Relaxed surfaces of CsAlGeO4 (Pna21)

Miller indices refer to the conventional cell with roughly a = 9.1 Å, b = 9.4 Å, c = 5.5 Å. A slab's termination, or an adsorbate's site, needn't be the most stable one. Unless it was free, the lattice is the bulk crystal's, which may come from another functional.

A (100) slab (8 Al, 8 Cs, 8 Ge and 32 O atoms), relaxed in r2SCAN:
56
Lattice="5.4865 0 0 0 9.4735 0 0 0 35.1009" pbc="T T F"
Cs 3.962 7.52 8.456
O 5.339 4.81 8.909
Al 1.029 5.426 10.148
O 1.004 7.183 10.11
Ge 4.25 4.137 10.156
O 2.735 5.033 10.213
O 3.834 2.473 10.281
O 0.185 0.357 10.529
O 2.953 9.168 10.639
Ge 1.336 8.647 11.03
Al 4.123 0.938 11.068
O 5.426 4.708 11.4
O 1.208 8.288 12.732
O 4.072 1.202 12.798
Cs 1.415 2.776 12.951
Cs 4.013 6.677 12.997
Al 1.314 8.592 14.448
Ge 4.079 0.831 14.493
O 2.943 9.043 14.927
O 0.197 0.361 15.003
O 0.1 4.347 15.235
O 2.835 5.027 15.219
O 0.85 7.101 15.226
O 3.591 2.266 15.344
Al 4.014 3.883 15.846
Ge 1.266 5.516 15.806
O 1.251 5.609 17.529
Cs 4.053 7.574 17.538
Cs 1.31 1.899 17.563
O 3.995 3.864 17.572
Ge 4.009 3.958 19.295
Al 1.271 5.591 19.255
O 0.847 7.208 19.757
O 3.593 2.373 19.875
O 0.091 4.446 19.882
O 2.844 5.126 19.866
O 2.94 9.113 20.098
O 0.2 0.43 20.174
Ge 1.336 8.642 20.608
Al 4.057 0.881 20.653
Cs 1.269 2.796 22.104
Cs 4.158 6.697 22.15
O 1.328 8.271 22.303
O 3.951 1.185 22.369
O 2.683 4.766 23.701
Al 1.379 8.535 24.033
Ge 4.079 0.826 24.071
O 0.209 0.306 24.462
O 2.928 9.116 24.572
O 1.09 7 24.82
O 5.478 4.441 24.888
Ge 1.507 5.336 24.944
O 3.747 2.291 24.991
Al 3.772 4.048 24.953
O 2.595 4.663 26.192
Cs 1.219 1.953 26.645

A (100) slab (8 Al, 8 Cs, 8 Ge and 32 O atoms), relaxed in r2SCAN with the first 28 atoms held:
56
Lattice="5.4865 0 0 0 9.4735 0 0 0 33.3926" pbc="T T F"
Ge 4.089 3.922 12.88
Al 1.347 5.547 12.872
O 0.196 0.37 13.517
O 3.61 2.365 13.485
O 0.192 4.352 13.458
O 2.939 5.106 13.464
O 0.867 7.102 13.496
O 2.935 9.089 13.524
Al 4.09 0.81 14.109
Ge 1.345 8.659 14.101
O 4.068 0.916 15.836
Cs 1.415 2.819 15.825
Cs 4.159 6.654 15.838
O 1.325 8.558 15.828
Ge 4.089 0.814 17.562
Al 1.347 8.663 17.554
O 0.192 0.385 18.14
O 2.939 9.104 18.146
O 3.61 2.371 18.167
O 0.196 4.367 18.199
O 2.935 5.121 18.206
O 0.867 7.108 18.179
Al 4.09 3.926 18.791
Ge 1.345 5.551 18.783
Cs 1.415 1.918 20.507
O 4.068 3.821 20.518
O 1.325 5.652 20.51
Cs 4.159 7.556 20.52
Ge 4.073 0.859 8.098
Al 1.343 8.556 8.533
O 2.963 9.04 8.626
O 0.185 0.313 8.654
O 0.87 6.968 8.731
O 0.312 4.183 8.946
O 3.037 5.143 8.908
O 3.641 2.278 8.979
Al 4.151 3.912 9.429
Ge 1.412 5.43 9.413
O 1.335 5.713 11.137
Cs 1.374 2.002 11.189
O 4.062 3.822 11.162
Cs 4.134 7.431 11.208
Ge 4.094 3.933 22.249
Al 1.352 5.517 22.245
O 5.467 0.227 22.439
O 2.74 9.155 22.676
O 0.236 4.262 22.802
O 2.982 5.164 22.817
O 3.545 2.402 22.882
O 0.814 7.028 22.934
Al 4.01 0.76 23.278
Ge 1.16 8.705 23.288
O 4.266 0.609 25
O 1.041 8.952 25.008
Cs 1.294 2.344 25.126
Cs 3.917 7.219 25.138

A (100) slab (8 Al, 8 Cs, 8 Ge and 32 O atoms), relaxed in r2SCAN with the first 28 atoms held:
56
Lattice="5.4865 0 0 0 9.4735 0 0 0 33.3926" pbc="T T F"
Ge 4.089 3.922 12.88
Al 1.347 5.547 12.872
O 0.196 0.37 13.517
O 3.61 2.365 13.485
O 0.192 4.352 13.458
O 2.939 5.106 13.464
O 0.867 7.102 13.496
O 2.935 9.089 13.524
Al 4.09 0.81 14.109
Ge 1.345 8.659 14.101
O 4.068 0.916 15.836
Cs 1.415 2.819 15.825
Cs 4.159 6.654 15.838
O 1.325 8.558 15.828
Ge 4.089 0.814 17.562
Al 1.347 8.663 17.554
O 0.192 0.385 18.14
O 2.939 9.104 18.146
O 3.61 2.371 18.167
O 0.196 4.367 18.199
O 2.935 5.121 18.206
O 0.867 7.108 18.179
Al 4.09 3.926 18.791
Ge 1.345 5.551 18.783
Cs 1.415 1.918 20.507
O 4.068 3.821 20.518
O 1.325 5.652 20.51
Cs 4.159 7.556 20.52
Ge 4.073 0.868 8.078
Al 1.347 8.564 8.518
O 0.189 0.322 8.628
O 2.971 9.039 8.604
O 0.874 6.979 8.739
O 0.309 4.192 8.942
O 3.035 5.145 8.91
O 3.643 2.278 8.978
Al 4.149 3.913 9.427
Ge 1.41 5.436 9.413
O 1.33 5.712 11.138
Cs 1.371 2.004 11.182
O 4.064 3.821 11.162
Cs 4.137 7.433 11.198
Ge 4.097 3.927 22.249
Al 1.355 5.506 22.244
O 5.482 0.223 22.454
O 2.757 9.136 22.742
O 0.24 4.248 22.8
O 2.984 5.154 22.821
O 3.541 2.391 22.863
O 0.814 7.017 22.929
Al 4.03 0.766 23.294
Ge 1.158 8.686 23.31
O 4.308 0.682 25.017
O 0.997 8.894 25.032
Cs 1.334 2.325 25.14
Cs 3.904 7.236 25.153
